Relaxed structures from a DFT study of the intrinsic stacking fault on (111) in a random fcc Ag0.75Mg0.25 alloy

They can include metastable forms and reference structures, such as a clean host or a free molecule. Learned potentials proposed many of the starting structures, and made any amorphous part.

The alloy (54 Ag and 18 Mg atoms), relaxed in r2SCAN:
72
Lattice="8.7611 -5.0582 0 0 10.1165 0 -1.4602 0.843 14.3426" pbc="T T T"
Mg 4.366 4.269 1.117
Ag 4.378 -0.867 1.184
Ag 1.455 -0.834 1.208
Ag 7.281 -0.849 1.184
Ag 5.845 1.683 1.187
Ag 1.458 4.14 1.166
Ag 7.308 4.167 1.211
Ag -0.017 6.713 1.19
Ag 2.882 6.734 1.2
Ag 5.818 6.728 1.204
Mg 8.62 -3.406 1.269
Mg 2.989 1.571 1.263
Mg 4.443 -2.469 3.509
Ag 1.467 2.51 3.526
Ag 4.407 2.547 3.547
Mg 1.374 7.566 3.541
Ag 7.286 -2.536 3.631
Ag 0.037 -0.012 3.606
Ag 2.94 -0.045 3.636
Ag 5.857 0.004 3.593
Ag 7.311 2.485 3.615
Ag 0.022 5.023 3.567
Mg 5.98 4.977 3.585
Ag 2.994 5.087 3.587
Mg 2.903 3.237 5.865
Ag 1.484 5.952 5.927
Ag 5.786 -1.726 6.011
Ag 4.421 0.828 5.974
Ag 7.322 0.824 5.98
Ag 1.431 0.851 5.95
Ag 0.01 3.387 5.959
Ag 5.809 3.363 5.986
Mg 4.33 5.858 6.039
Ag 7.234 5.91 5.992
Ag -0.029 8.457 5.991
Mg 2.868 -1.566 6.115
Mg 0.009 1.673 8.244
Ag 2.887 1.709 8.334
Mg 1.453 4.37 8.275
Ag 1.4 -0.799 8.421
Ag 4.381 -0.807 8.405
Ag 7.318 -0.849 8.355
Ag 5.839 1.685 8.358
Ag 4.321 4.211 8.373
Ag 7.239 4.264 8.379
Ag -0.017 6.795 8.351
Ag 2.912 6.798 8.4
Mg 5.763 -3.328 8.489
Ag 7.399 -2.552 10.736
Ag 2.905 -0.03 10.748
Ag 4.418 2.524 10.735
Ag 7.302 2.509 10.735
Ag 0.074 5.013 10.72
Ag 4.409 -2.482 10.809
Ag 5.884 0.001 10.772
Mg 1.61 2.471 10.754
Ag 5.862 5.078 10.78
Mg 3.034 5.164 10.839
Ag 1.441 7.569 10.769
Mg -0.055 10.024 10.824
Ag 5.87 -1.631 13.146
Ag 1.432 0.841 13.141
Mg 4.273 0.842 13.122
Mg 7.327 0.92 13.138
Mg 0.025 3.359 13.115
Ag 5.834 3.372 13.128
Ag 1.44 5.886 13.134
Ag 7.305 -4.175 13.182
Ag 2.929 3.384 13.154
Ag 4.429 5.938 13.18
Ag -0.02 8.434 13.17
Ag 2.891 8.412 13.153

The alloy (54 Ag and 18 Mg atoms), relaxed in r2SCAN:
72
Lattice="8.7611 -5.0582 0 0 10.1165 0 0 -1.6861 14.3531" pbc="T T T"
Mg 5.844 3.427 1.047
Ag 7.252 0.81 1.111
Ag 7.29 -4.203 1.189
Ag 2.912 -1.697 1.198
Ag 5.845 -1.705 1.161
Ag 2.931 3.319 1.183
Ag 8.716 3.33 1.185
Ag 0.024 3.37 1.166
Ag 1.432 5.891 1.191
Ag 4.362 5.898 1.206
Mg 1.342 0.758 1.288
Mg 4.369 0.783 1.281
Mg 2.841 5.043 3.531
Ag 8.713 -5.111 3.625
Ag 4.384 -2.542 3.601
Ag 7.355 -2.525 3.594
Ag 2.895 -0.017 3.566
Ag 5.86 -0.032 3.559
Mg 7.374 2.386 3.553
Ag 1.495 2.495 3.579
Ag 4.463 2.601 3.564
Ag 0.009 5.016 3.591
Mg 5.899 5.188 3.558
Ag 1.462 7.581 3.577
Ag 2.881 -1.684 5.95
Mg 4.362 0.719 5.857
Ag 2.956 3.433 5.935
Ag 7.262 -4.252 6.029
Ag 5.878 -1.711 5.966
Ag 7.265 0.827 5.983
Ag 1.463 0.857 5.965
Mg 5.797 3.342 6.03
Ag 0.03 3.363 5.989
Ag 8.682 3.368 5.988
Ag 1.428 5.929 5.975
Mg 4.32 6.035 6.118
Mg 1.468 -0.862 8.243
Ag 4.347 -0.816 8.325
Ag 7.302 -0.846 8.349
Mg 2.918 1.837 8.281
Ag 5.84 -3.334 8.403
Ag 0.032 1.683 8.371
Ag 5.783 1.69 8.356
Ag 8.699 1.733 8.375
Ag 1.451 4.264 8.357
Ag 4.377 4.27 8.409
Ag 2.853 6.782 8.421
Mg 7.225 4.261 8.5
Ag 4.347 -2.559 10.736
Ag 0.108 -0.025 10.742
Ag 5.873 -0.003 10.707
Ag 1.564 2.473 10.747
Ag 0.006 5.034 10.721
Ag 7.36 -2.534 10.759
Mg 3.062 -0.069 10.764
Ag 7.315 2.547 10.777
Mg 4.494 2.625 10.833
Ag 2.908 5.029 10.79
Ag 5.872 5.119 10.815
Mg 1.401 7.488 10.841
Mg 5.77 -1.706 13.032
Ag 7.355 -4.158 13.145
Ag 4.396 0.821 13.145
Ag 7.296 0.832 13.101
Mg 0.059 3.459 13.107
Ag 2.897 -1.678 13.201
Mg 1.496 0.819 13.162
Ag 2.934 3.351 13.178
Ag 5.862 3.432 13.156
Ag 8.756 3.392 13.172
Ag 1.459 5.903 13.177
Ag 4.362 5.909 13.158

The alloy (54 Ag and 18 Mg atoms), relaxed in r2SCAN:
72
Lattice="8.7611 -5.0582 0 0 10.1165 0 1.4602 0.843 14.3473" pbc="T T T"
Ag 5.825 -1.669 1.124
Ag 7.238 0.839 1.122
Ag 8.755 3.294 1.148
Mg 5.824 3.422 1.096
Ag 8.739 -1.704 1.179
Ag 2.904 3.311 1.218
Ag 1.441 5.842 1.193
Ag 4.349 5.892 1.18
Ag 7.284 5.893 1.178
Ag 2.906 8.396 1.209
Mg 1.322 0.754 1.32
Mg 4.334 0.779 1.256
Mg 5.851 6.76 3.439
Ag 5.847 1.682 3.526
Mg 7.466 4.145 3.49
Ag 8.706 -3.365 3.641
Ag 4.375 -0.901 3.596
Ag 7.269 -0.849 3.572
Ag 8.76 1.637 3.567
Ag 2.914 1.684 3.591
Ag 1.44 4.181 3.584
Ag 4.443 4.223 3.56
Mg 2.83 6.703 3.599
Ag 1.5 9.255 3.616
Ag 4.359 0.836 5.931
Mg 5.791 3.25 5.915
Ag 4.449 5.965 5.904
Ag 8.742 -1.697 6.023
Mg 5.812 -1.567 6.031
Ag 7.322 0.844 5.965
Ag 1.426 0.854 5.987
Ag 2.921 3.415 5.954
Ag 8.729 3.367 5.969
Ag 1.469 5.899 5.99
Mg 7.333 5.879 6.039
Ag 2.908 8.44 6.004
Mg 2.942 1.672 8.229
Ag 5.801 1.719 8.342
Mg 4.364 4.39 8.301
Ag 4.338 -0.807 8.404
Ag 7.302 -0.8 8.377
Ag 8.758 1.699 8.356
Ag 1.49 4.222 8.383
Ag 7.248 4.228 8.357
Ag 2.908 6.796 8.364
Ag 5.85 6.808 8.373
Ag 1.409 9.331 8.372
Mg 8.709 -3.309 8.504
Ag 5.816 -0.028 10.728
Ag 1.577 2.498 10.749
Ag 7.331 2.54 10.713
Ag 1.467 7.567 10.73
Ag 7.335 -2.467 10.798
Mg 2.872 -0.101 10.827
Ag 8.818 0.002 10.753
Mg 4.519 2.467 10.782
Ag 3.015 5.003 10.763
Ag 8.783 5.084 10.767
Mg 5.962 5.162 10.836
Ag 4.378 7.556 10.77
Mg 7.227 0.842 13.019
Ag 5.824 -1.683 13.144
Ag 8.808 -1.633 13.13
Ag 8.751 3.374 13.096
Mg 1.5 5.983 13.125
Ag 4.353 0.844 13.195
Ag 1.469 0.855 13.169
Mg 2.954 3.346 13.19
Ag 5.854 3.366 13.165
Ag 4.389 5.869 13.172
Ag 7.33 5.955 13.151
Ag 2.935 8.409 13.162

The alloy (54 Ag and 18 Mg atoms), relaxed in r2SCAN:
72
Lattice="8.7611 -5.0582 0 0 10.1165 0 -1.4602 0.843 14.3495" pbc="T T T"
Ag 5.823 -1.663 1.112
Ag 7.233 0.843 1.124
Mg 5.839 3.436 1.108
Ag 2.919 3.325 1.211
Ag -0.015 3.356 1.185
Ag 1.436 5.845 1.171
Ag 4.365 5.902 1.169
Ag 7.282 5.896 1.191
Ag -0.008 8.365 1.169
Ag 2.914 8.416 1.194
Mg 1.322 0.754 1.308
Mg 4.348 0.796 1.254
Mg 5.882 -3.297 3.457
Ag 7.269 -0.823 3.541
Ag -0.023 6.696 3.546
Mg 2.814 6.689 3.501
Ag 4.376 -0.868 3.602
Ag -0.038 1.685 3.619
Ag 2.908 1.684 3.573
Ag 5.83 1.722 3.553
Mg 7.453 4.144 3.553
Ag 1.461 4.182 3.566
Ag 4.467 4.259 3.589
Ag 1.505 9.236 3.606
Ag -0.031 5.044 5.927
Ag 2.988 5.108 5.917
Ag -0.021 10.092 5.947
Ag 7.192 -2.538 5.979
Mg 4.272 -2.386 6.028
Ag 2.861 0.04 5.984
Ag 5.824 0.019 5.963
Mg 4.315 2.476 5.962
Ag 7.266 2.525 5.958
Ag 1.425 2.56 5.952
Mg 5.881 5.059 6.03
Ag 1.414 7.555 5.964
Mg -0.001 1.634 8.236
Mg 1.499 4.328 8.213
Ag 5.831 1.698 8.346
Ag 7.333 -0.861 8.355
Ag 4.377 -0.781 8.379
Ag 2.868 1.725 8.364
Ag 4.376 4.234 8.356
Ag 7.288 4.219 8.38
Ag -0.016 6.744 8.366
Ag 2.927 6.788 8.383
Ag 1.438 9.271 8.374
Mg 5.769 -3.318 8.549
Ag 2.891 -0.023 10.729
Ag 5.907 -0.009 10.745
Ag 4.42 2.539 10.716
Ag 7.319 2.487 10.748
Ag 0.109 4.989 10.737
Ag 7.422 -2.563 10.762
Ag 4.41 -2.463 10.809
Mg 1.599 2.476 10.783
Ag 5.886 5.068 10.774
Mg 3.048 5.162 10.825
Ag 1.46 7.551 10.764
Mg -0.027 10.003 10.825
Mg 4.314 0.837 13.019
Ag 5.896 -1.637 13.14
Mg 7.341 0.915 13.126
Ag 5.841 3.37 13.114
Ag 4.423 5.952 13.15
Ag 2.903 8.436 13.138
Ag 7.319 -4.204 13.178
Ag 1.441 0.853 13.189
Mg 0.04 3.353 13.191
Ag 2.944 3.371 13.162
Ag 1.474 5.869 13.16
Ag 0.015 8.412 13.166

The alloy (54 Ag and 18 Mg atoms), relaxed in r2SCAN:
72
Lattice="8.7611 -5.0582 0 0 10.1165 0 0 -1.6861 14.3296" pbc="T T T"
Ag 5.83 -1.655 1.138
Ag 7.241 0.847 1.135
Mg 5.838 3.43 1.107
Ag 7.282 -4.226 1.183
Ag 2.921 -1.697 1.2
Ag 8.751 -1.702 1.194
Ag 2.911 3.325 1.204
Ag 8.758 3.301 1.18
Ag 1.451 5.853 1.184
Ag 4.369 5.908 1.178
Mg 1.32 0.754 1.295
Mg 4.34 0.792 1.272
Mg 5.898 -3.291 3.464
Ag 5.845 1.712 3.54
Mg 2.836 6.708 3.528
Ag 8.735 -3.375 3.626
Ag 1.499 -0.868 3.604
Ag 4.39 -0.879 3.618
Ag 7.297 -0.821 3.559
Ag 2.899 1.676 3.565
Mg 7.452 4.145 3.562
Ag 1.467 4.179 3.576
Ag 4.456 4.254 3.569
Ag 0 6.698 3.569
Mg 4.356 2.409 5.879
Ag 7.275 2.532 5.95
Ag 2.937 5.077 5.919
Ag 8.707 -5.04 5.989
Ag 7.229 -2.559 5.981
Ag 2.886 0.007 5.967
Ag 5.864 -0.008 5.962
Ag 1.456 2.536 5.989
Ag 0.002 5.041 5.951
Mg 5.798 5.024 5.992
Ag 1.43 7.596 5.962
Mg 4.323 -2.421 6.09
Ag 8.759 -1.693 8.341
Mg 1.482 0.817 8.312
Ag 7.307 0.863 8.333
Ag 5.808 3.372 8.339
Mg 2.894 3.5 8.334
Ag 1.442 5.936 8.325
Mg 7.234 -4.165 8.448
Ag 2.872 -1.666 8.397
Ag 5.832 -1.656 8.391
Ag 4.363 0.878 8.358
Ag 8.724 3.424 8.351
Ag 4.365 5.91 8.353
Ag 4.376 -2.566 10.73
Ag 5.89 0.032 10.729
Ag 1.536 2.481 10.719
Ag 7.323 2.558 10.73
Ag 0.031 5.05 10.714
Ag 7.352 -2.513 10.778
Mg 3.07 -0.071 10.756
Ag 0.066 -0.004 10.754
Mg 4.467 2.581 10.805
Ag 2.92 5.038 10.765
Ag 5.864 5.074 10.767
Mg 1.421 7.523 10.751
Mg 5.772 -1.683 13.033
Ag 7.342 -4.17 13.138
Ag 7.314 0.851 13.094
Ag 2.934 3.342 13.147
Ag 5.87 3.408 13.127
Mg 0.051 3.462 13.129
Ag 1.484 5.905 13.146
Ag 4.382 5.904 13.129
Ag 0.013 8.437 13.147
Ag 2.9 -1.68 13.165
Mg 1.492 0.821 13.156
Ag 4.396 0.833 13.154

The alloy (54 Ag and 18 Mg atoms), relaxed in r2SCAN:
72
Lattice="8.7611 -5.0582 0 0 10.1165 0 1.4602 0.843 14.3552" pbc="T T T"
Ag 5.831 -1.657 1.125
Ag 7.243 0.833 1.148
Mg 5.816 3.439 1.09
Ag 8.736 -1.703 1.189
Mg 4.336 0.801 1.248
Ag 2.908 3.336 1.203
Ag 8.749 3.291 1.173
Ag 1.446 5.855 1.172
Ag 4.372 5.913 1.174
Ag 7.271 5.878 1.154
Ag 2.921 8.42 1.195
Mg 1.307 0.736 1.293
Ag 2.9 1.674 3.542
Ag 5.847 1.712 3.524
Mg 7.443 4.139 3.547
Mg 2.831 6.709 3.522
Mg 5.904 6.819 3.458
Ag 8.732 -3.381 3.615
Ag 4.396 -0.875 3.601
Ag 7.302 -0.829 3.57
Ag 8.762 1.638 3.578
Ag 1.467 4.184 3.569
Ag 4.453 4.253 3.56
Ag 1.494 9.243 3.6
Ag 2.892 0.005 5.938
Mg 4.362 2.403 5.856
Ag 7.275 2.525 5.95
Ag 2.941 5.095 5.91
Ag 7.243 -2.564 5.987
Ag 5.868 -0.007 5.956
Ag 8.774 -0.015 5.965
Ag 1.461 2.54 5.956
Mg 5.802 5.022 5.993
Ag 8.697 5.068 5.975
Ag 1.433 7.603 5.975
Mg 4.327 7.711 6.075
Mg 1.468 0.816 8.232
Ag 8.786 -1.687 8.344
Ag 7.296 0.846 8.331
Ag 4.334 0.881 8.334
Ag 5.801 3.369 8.33
Mg 2.907 3.517 8.281
Ag 1.454 5.95 8.345
Ag 4.384 5.953 8.339
Ag 5.841 -1.646 8.373
Ag 8.714 3.414 8.352
Ag 2.881 8.477 8.411
Mg 7.232 5.942 8.472
Ag 8.868 -3.399 10.705
Ag 7.36 -0.86 10.728
Ag 8.76 1.64 10.715
Ag 5.831 1.701 10.709
Ag 4.397 -0.833 10.757
Mg 2.99 1.635 10.788
Ag 1.575 4.182 10.76
Ag 7.342 4.205 10.769
Mg 4.533 4.34 10.751
Ag 2.96 6.735 10.752
Ag 5.876 6.806 10.774
Mg 1.421 9.143 10.82
Mg 7.237 0.834 13.033
Ag 5.863 -1.669 13.146
Ag 8.804 -1.656 13.127
Ag 1.458 0.823 13.144
Ag 5.824 3.35 13.15
Ag 7.316 5.918 13.094
Mg 1.504 5.999 13.119
Ag 4.359 0.86 13.197
Ag 8.735 3.335 13.151
Mg 2.944 3.366 13.244
Ag 4.404 5.902 13.167
Ag 2.962 8.441 13.154

The alloy (54 Ag and 18 Mg atoms), relaxed in r2SCAN:
72
Lattice="8.7623 -5.0589 0 0 10.1178 0 -1.4604 0.8432 14.3652" pbc="T T T"
Ag 1.467 4.136 1.128
Ag 4.377 4.187 1.136
Mg 4.483 -0.937 1.16
Ag 1.51 -0.83 1.23
Ag 7.338 -0.849 1.187
Mg 2.932 1.699 1.173
Ag 5.852 1.662 1.205
Ag 7.3 4.176 1.195
Ag 0.037 6.732 1.193
Ag 2.929 6.716 1.193
Ag 5.828 6.709 1.179
Mg -0.088 1.635 1.327
Ag 0.024 5.036 3.54
Ag 5.838 5.023 3.547
Ag 7.256 -2.53 3.587
Ag 0.007 0.002 3.625
Ag 5.827 0.014 3.592
Ag 1.509 2.496 3.582
Mg 7.456 2.526 3.611
Mg 4.47 2.557 3.556
Ag 2.922 5.019 3.558
Ag 1.506 7.566 3.593
Ag 4.378 7.574 3.589
Mg 2.849 -0.068 3.742
Mg 2.944 3.404 5.949
Mg -0.104 3.452 5.867
Mg 7.196 5.805 5.903
Ag 2.91 -1.672 6.018
Ag 5.817 -1.699 5.976
Ag 4.36 0.867 5.98
Ag 7.28 0.867 5.969
Ag 5.837 3.351 5.97
Ag 1.428 5.886 5.958
Ag 4.34 5.89 5.951
Ag 0.034 8.467 6.008
Ag 1.402 0.951 6.083
Ag 7.303 -0.859 8.347
Ag 4.354 4.201 8.348
Ag 5.819 6.721 8.348
Ag 2.911 6.756 8.33
Ag 1.464 -0.815 8.425
Ag 4.403 -0.839 8.353
Mg 3.009 1.603 8.439
Mg -0.092 1.678 8.429
Ag 5.86 1.696 8.369
Ag 7.312 4.237 8.406
Ag -0.026 6.772 8.352
Mg 1.443 4.365 8.464
Ag 1.469 2.53 10.725
Ag 4.414 2.531 10.747
Ag -0.044 5.055 10.743
Ag 1.423 7.552 10.739
Mg 4.263 7.644 10.652
Ag 7.222 -2.567 10.774
Ag 2.928 0.014 10.809
Ag 5.831 -0.008 10.751
Ag 7.309 2.547 10.774
Mg 5.815 5.013 10.768
Ag 2.936 5.075 10.761
Mg 0.102 -0.03 10.9
Mg -0.008 3.4 13.011
Ag 7.298 0.84 13.145
Mg 3.08 3.415 13.08
Ag 1.468 5.875 13.134
Ag 4.421 5.959 13.119
Ag 2.876 8.419 13.128
Ag 7.315 -4.145 13.216
Mg 5.729 -1.615 13.169
Ag 1.499 0.921 13.227
Ag 4.39 0.881 13.154
Ag 5.906 3.39 13.168
Ag 0.015 8.44 13.188

The alloy (54 Ag and 18 Mg atoms), relaxed in r2SCAN:
72
Lattice="8.7623 -5.0589 0 0 10.1178 0 0 -1.6863 14.3556" pbc="T T T"
Ag 0.009 3.345 1.142
Ag 2.928 3.339 1.125
Ag 7.296 -4.236 1.169
Mg 5.863 -1.778 1.165
Ag 2.965 -1.681 1.21
Ag 7.29 0.782 1.211
Mg 4.396 0.898 1.209
Ag 5.853 3.37 1.166
Ag 1.486 5.879 1.188
Ag 4.379 5.88 1.186
Ag 0 8.387 1.192
Mg 1.375 0.779 1.259
Ag 1.465 2.533 3.536
Ag 8.715 -5.089 3.582
Ag 7.3 -2.52 3.575
Ag 2.962 -0.015 3.587
Mg 5.903 0.012 3.641
Ag 4.357 2.528 3.569
Ag 7.254 2.488 3.557
Ag 2.937 5.049 3.588
Mg 0.119 5.077 3.599
Ag 5.827 5.061 3.583
Ag 1.446 7.616 3.575
Mg 4.291 -2.603 3.678
Mg 1.344 0.935 5.851
Mg 8.648 3.271 5.898
Ag 7.279 -4.23 5.968
Ag 5.809 -1.672 5.965
Ag 8.728 -1.647 5.969
Ag 7.281 0.832 5.998
Mg 4.375 0.903 5.97
Ag 2.868 3.375 5.976
Ag 5.788 3.377 5.958
Ag 4.361 5.923 6.003
Ag 1.477 5.956 5.993
Ag 2.865 -1.581 6.059
Ag 5.866 -3.374 8.339
Ag 0.004 1.672 8.347
Ag 4.369 4.232 8.334
Ag 7.284 4.191 8.345
Mg 1.384 -0.856 8.405
Mg 4.475 -0.928 8.437
Ag 7.318 -0.831 8.377
Ag 5.807 1.677 8.359
Ag 1.431 4.253 8.36
Ag 0.013 6.766 8.41
Ag 2.93 6.77 8.411
Mg 2.893 1.842 8.476
Ag 7.3 -2.546 10.744
Ag 2.939 -0.011 10.723
Ag 2.894 5.026 10.749
Mg 5.731 5.108 10.651
Ag 8.727 -5.111 10.753
Ag 4.401 -2.523 10.803
Ag 5.876 -0.015 10.759
Ag 1.423 2.512 10.765
Ag 4.399 2.545 10.758
Mg 7.276 2.474 10.764
Ag 0.01 5.067 10.787
Mg 1.577 7.544 10.885
Mg 7.33 -4.227 13.082
Mg 1.527 0.861 13.076
Mg 4.527 0.912 13.062
Ag 2.944 3.374 13.122
Ag 5.879 3.43 13.118
Ag 4.398 5.91 13.147
Ag 5.872 -1.69 13.174
Ag 2.972 -1.611 13.23
Ag 7.35 0.845 13.162
Ag 0.017 3.36 13.151
Ag 1.496 5.902 13.187
Ag 0.038 8.437 13.163

The alloy (54 Ag and 18 Mg atoms), relaxed in r2SCAN:
72
Lattice="8.7623 -5.0589 0 0 10.1178 0 1.4604 0.8432 14.3584" pbc="T T T"
Ag 8.763 -1.722 1.131
Mg 4.376 0.856 1.12
Ag 2.937 3.305 1.12
Mg 5.857 -1.774 1.24
Ag 7.272 0.797 1.205
Ag 8.756 3.319 1.182
Ag 5.856 3.352 1.16
Ag 1.467 5.861 1.161
Ag 4.375 5.874 1.167
Ag 7.284 5.881 1.17
Ag 2.937 8.429 1.221
Mg 1.357 0.782 1.264
Ag 2.933 1.654 3.545
Ag 1.435 4.182 3.511
Ag 4.406 4.195 3.542
Ag 8.728 -3.35 3.569
Ag 7.237 -0.83 3.577
Mg 5.821 1.708 3.576
Mg 8.837 1.657 3.566
Ag 7.333 4.204 3.565
Ag 2.917 6.682 3.576
Ag 5.829 6.725 3.597
Ag 1.444 9.229 3.581
Mg 4.261 -0.924 3.74
Mg 2.869 3.465 5.836
Mg 1.378 0.755 5.873
Ag 7.278 0.871 5.945
Mg 5.925 3.49 5.94
Ag 8.772 -1.674 5.953
Ag 5.827 -1.635 5.993
Ag 4.342 0.954 6.031
Ag 8.744 3.359 5.989
Ag 1.44 5.913 5.977
Ag 4.363 5.919 5.984
Ag 7.293 5.957 5.979
Ag 2.887 8.437 6.047
Ag 7.34 -0.829 8.343
Ag 1.485 4.206 8.342
Ag 5.838 6.789 8.342
Ag 8.764 -3.376 8.351
Ag 4.385 -0.808 8.402
Mg 5.938 1.618 8.408
Mg 2.85 1.678 8.396
Ag 8.784 1.705 8.369
Ag 7.282 4.228 8.36
Ag 2.9 6.776 8.396
Ag 1.459 9.31 8.426
Mg 4.377 4.377 8.468
Mg 7.196 -2.472 10.67
Ag 8.77 -0.014 10.746
Ag 4.399 2.518 10.715
Ag 7.334 2.515 10.741
Ag 5.857 0.012 10.787
Ag 1.426 2.485 10.759
Ag 2.897 5.04 10.773
Mg 8.727 5.008 10.783
Ag 5.859 5.086 10.751
Ag 1.464 7.6 10.788
Ag 4.358 7.567 10.767
Mg 3.025 -0.043 10.877
Mg 5.982 3.443 13.04
Mg 8.776 -1.693 13.115
Mg 2.982 3.382 13.081
Ag 1.47 5.885 13.149
Ag 4.408 5.896 13.137
Ag 7.332 5.96 13.124
Ag 5.854 -1.663 13.164
Ag 7.327 0.834 13.158
Ag 1.483 0.852 13.16
Ag 4.406 0.904 13.21
Ag 8.8 3.368 13.165
Ag 2.947 8.429 13.183

The alloy (54 Ag and 18 Mg atoms), relaxed in r2SCAN:
72
Lattice="8.7623 -5.0589 0 0 10.1178 0 -1.4604 0.8432 14.3572" pbc="T T T"
Mg 4.388 0.865 1.125
Ag 0.013 3.348 1.139
Ag 2.943 3.31 1.11
Ag 5.852 3.358 1.141
Ag 1.487 5.878 1.15
Ag 2.945 -1.665 1.224
Mg 1.367 0.798 1.248
Ag 7.3 0.804 1.201
Ag 4.385 5.879 1.174
Ag 7.285 5.888 1.172
Ag 0 8.393 1.19
Mg 5.869 -1.762 1.254
Mg 5.919 1.706 3.543
Ag 1.481 4.194 3.497
Ag 7.313 4.184 3.546
Ag 1.462 -0.833 3.593
Ag 7.29 -0.831 3.587
Ag -0.032 1.685 3.559
Ag 2.979 1.659 3.553
Ag 4.4 4.17 3.551
Mg 0.153 6.732 3.561
Ag 2.966 6.711 3.557
Ag 5.843 6.718 3.598
Mg 4.297 -0.912 3.737
Mg 1.403 2.592 5.802
Ag 7.317 2.497 5.934
Ag 2.91 5.033 5.933
Mg -0.042 10.004 5.916
Ag 7.305 -2.543 5.978
Ag 5.825 0.016 5.97
Ag 2.871 0.084 6.024
Mg 4.448 2.565 5.992
Ag 5.848 5.048 5.969
Ag -0.013 5.064 5.971
Ag 1.505 7.588 5.964
Ag 4.389 7.573 5.999
Ag 4.382 -0.821 8.349
Ag 4.323 4.206 8.342
Ag 2.902 6.786 8.35
Ag 1.425 -0.8 8.387
Ag 7.289 -0.83 8.368
Mg -0.161 1.703 8.39
Ag 5.846 1.705 8.369
Ag 7.276 4.227 8.397
Mg 1.444 4.375 8.389
Ag 5.787 6.734 8.385
Ag -0.025 6.795 8.359
Mg 2.958 1.611 8.479
Mg 4.263 -2.461 10.682
Ag 1.441 2.539 10.698
Ag 4.401 2.516 10.747
Ag -0.031 5.058 10.747
Ag 2.912 5.084 10.734
Ag 7.238 -2.565 10.773
Ag 2.918 0.011 10.814
Ag 5.831 -0.009 10.759
Ag 7.299 2.546 10.785
Mg 5.783 5.004 10.775
Ag 1.424 7.579 10.767
Mg 0.083 -0.028 10.857
Mg 3.05 3.447 13.026
Mg 5.849 -1.683 13.13
Ag 7.317 0.831 13.143
Mg 0.05 3.403 13.069
Ag 1.486 5.906 13.128
Ag 4.405 5.968 13.115
Ag 7.316 -4.201 13.157
Ag 2.93 -1.655 13.181
Ag 4.409 0.839 13.173
Ag 1.478 0.92 13.204
Ag 5.878 3.371 13.161
Ag 0.022 8.446 13.181

The alloy (54 Ag and 18 Mg atoms), relaxed in r2SCAN:
72
Lattice="8.7623 -5.0589 0 0 10.1178 0 0 -1.6863 14.3451" pbc="T T T"
Mg 4.375 0.87 1.118
Ag 2.937 3.316 1.117
Ag 0.015 3.356 1.142
Ag 5.845 3.362 1.131
Ag 7.281 -4.228 1.173
Ag 2.939 -1.661 1.237
Ag 7.299 0.808 1.205
Ag 8.755 3.338 1.191
Ag 1.489 5.888 1.161
Ag 4.386 5.891 1.178
Mg 5.869 -1.751 1.269
Mg 1.356 0.794 1.251
Mg 5.908 1.711 3.528
Ag 1.471 4.197 3.514
Ag 4.382 4.181 3.535
Ag 7.288 4.188 3.537
Ag 5.827 -3.387 3.6
Ag 8.718 -3.361 3.565
Ag 1.443 -0.819 3.61
Ag 7.278 -0.822 3.594
Ag 2.948 1.666 3.553
Mg 0.142 6.749 3.565
Ag 2.951 6.722 3.57
Mg 4.269 -0.89 3.751
Mg 8.644 -5.149 5.894
Ag 8.75 0.027 5.941
Ag 7.291 2.496 5.93
Mg 1.352 2.606 5.868
Mg 4.401 2.562 5.93
Ag 2.885 5.041 5.94
Ag 5.788 5.048 5.948
Ag 4.36 -2.519 5.999
Ag 7.275 -2.539 5.962
Ag 5.811 0.012 5.979
Ag 1.48 7.624 5.976
Ag 2.847 0.134 6.079
Ag 7.292 -4.24 8.319
Ag 7.323 0.814 8.342
Ag 0.022 3.346 8.334
Ag 5.821 3.359 8.324
Ag 4.343 5.935 8.334
Ag 2.922 -1.656 8.366
Ag 5.872 -1.725 8.36
Mg 4.491 0.758 8.446
Ag 8.733 3.348 8.368
Ag 1.439 5.935 8.351
Mg 1.378 0.779 8.498
Mg 2.908 3.532 8.459
Ag 1.47 2.531 10.744
Ag 4.371 2.555 10.711
Mg 5.722 5.109 10.655
Ag 8.675 -5.128 10.773
Ag 7.348 -2.575 10.752
Ag 4.404 -2.499 10.762
Ag 5.915 -0.068 10.753
Ag 2.954 0.006 10.765
Mg 7.223 2.433 10.755
Ag 0.033 5.071 10.754
Ag 2.895 5.118 10.811
Mg 1.538 7.632 10.758
Mg 4.528 0.919 13.015
Mg 7.318 -4.218 13.13
Mg 1.521 0.87 13.066
Ag 0.037 3.368 13.136
Ag 2.958 3.388 13.133
Ag 5.867 3.44 13.097
Ag 0.011 8.435 13.136
Ag 5.884 -1.704 13.165
Ag 2.94 -1.634 13.189
Ag 7.347 0.831 13.15
Ag 1.48 5.939 13.169
Ag 4.406 5.949 13.174
